Relaxed structures: P42/mnm FeF2(110) on P3221 SiO2(01-11)

3 cells of FeF2(110) on 2 of SiO2(01-11), with [1-1-1] along [1-213]; the film is strained by +4.7% and −2.4% in the plane and −0.2% along its normal. The learned potential PET-MAD placed the film on the substrate, for up to three pairs of terminations. DFT then relaxed up to 6 Å on each side of the interface, with the rest of the substrate held and the rest of the film rigid, and the same atoms of each slab alone.

The strained slab of P42/mnm FeF2(110) alone (84 F and 42 Fe atoms), relaxed in r2SCAN+rVV10:
126
Lattice="-2.437 6.8404 0 -9.748 0 0 0 0 35.84" pbc="T T F"
F -8.417 0.877 6.932
F -5.977 3.156 6.934
F -3.541 5.437 6.935
F -5.783 0.502 8.036
F -1.448 1.209 7.986
Fe -7.261 2.005 7.997
F -3.346 2.782 8.036
F -8.759 3.49 7.986
Fe -4.824 4.285 8
F -10.658 5.063 8.035
F -6.322 5.769 7.986
Fe -2.387 6.566 7.999
Fe -3.613 0.855 8.18
Fe -1.177 3.136 8.179
Fe -8.488 5.416 8.179
F -8.613 0.798 9.431
F -6.178 3.077 9.43
F -3.74 5.359 9.43
F -3.697 0.805 10.165
F -1.258 3.084 10.164
F -8.571 5.366 10.164
F -1.006 0.601 11.417
Fe -8.589 0.8 11.397
F -6.42 0.998 11.412
Fe -2.488 1.947 11.432
F -8.317 2.882 11.418
Fe -6.153 3.08 11.396
F -3.982 3.279 11.411
Fe -9.799 4.228 11.432
F -5.879 5.161 11.418
Fe -3.715 5.36 11.397
F -11.294 5.56 11.41
Fe -7.361 6.507 11.433
F -3.707 0.802 12.695
F -1.27 3.082 12.695
F -8.581 5.362 12.695
F -8.581 0.801 13.37
F -6.144 3.081 13.37
F -3.707 5.361 13.37
F -5.879 0.59 14.663
Fe -3.707 0.802 14.663
F -1.535 1.015 14.663
Fe -7.364 1.942 14.663
F -3.442 2.87 14.663
Fe -1.27 3.083 14.663
F -8.846 3.295 14.663
Fe -4.928 4.222 14.663
F -10.753 5.151 14.663
Fe -8.581 5.363 14.663
F -6.409 5.575 14.663
Fe -2.491 6.502 14.663
F -8.581 0.802 15.956
F -6.144 3.082 15.956
F -3.707 5.362 15.956
F -3.707 0.801 16.631
F -1.27 3.081 16.631
F -8.581 5.361 16.631
F -1.005 0.59 17.924
Fe -8.581 0.802 17.923
F -6.409 1.015 17.923
Fe -2.49 1.942 17.924
F -8.316 2.87 17.924
Fe -6.144 3.083 17.923
F -3.972 3.295 17.923
Fe -9.802 4.222 17.924
F -5.879 5.151 17.924
Fe -3.707 5.363 17.923
F -11.283 5.575 17.923
Fe -7.364 6.502 17.924
F -3.707 0.802 19.216
F -1.27 3.082 19.216
F -8.581 5.362 19.216
F -8.581 0.801 19.891
F -6.144 3.081 19.891
F -3.707 5.361 19.891
F -5.879 0.59 21.184
Fe -3.707 0.802 21.184
F -1.535 1.015 21.183
Fe -7.364 1.942 21.184
F -3.442 2.87 21.184
Fe -1.27 3.083 21.184
F -8.846 3.295 21.183
Fe -4.928 4.222 21.184
F -10.753 5.151 21.184
Fe -8.581 5.363 21.184
F -6.409 5.575 21.183
Fe -2.491 6.502 21.184
F -8.581 0.802 22.476
F -6.144 3.082 22.476
F -3.707 5.362 22.476
F -3.707 0.801 23.151
F -1.27 3.081 23.151
F -8.581 5.361 23.151
F -1.024 0.57 24.418
F -6.388 1.034 24.415
Fe -2.488 1.942 24.376
F -8.335 2.85 24.418
F -3.951 3.314 24.415
Fe -9.799 4.222 24.376
F -5.898 5.13 24.418
F -11.262 5.595 24.415
Fe -7.362 6.502 24.376
Fe -8.582 0.801 24.457
Fe -6.145 3.082 24.457
Fe -3.708 5.362 24.457
F -3.702 0.801 25.647
F -1.265 3.081 25.647
F -8.576 5.362 25.647
F -8.582 0.803 26.404
F -6.145 3.084 26.404
F -3.708 5.364 26.404
Fe -3.698 0.808 27.589
Fe -1.261 3.088 27.589
Fe -8.572 5.368 27.589
F -5.865 0.457 27.79
F -1.533 1.159 27.796
Fe -7.348 1.953 27.833
F -3.428 2.737 27.79
F -8.844 3.439 27.796
Fe -4.911 4.233 27.833
F -10.739 5.017 27.79
F -6.407 5.719 27.796
Fe -2.474 6.514 27.833
F -8.561 0.813 28.88
F -6.124 3.093 28.88
F -3.687 5.373 28.88
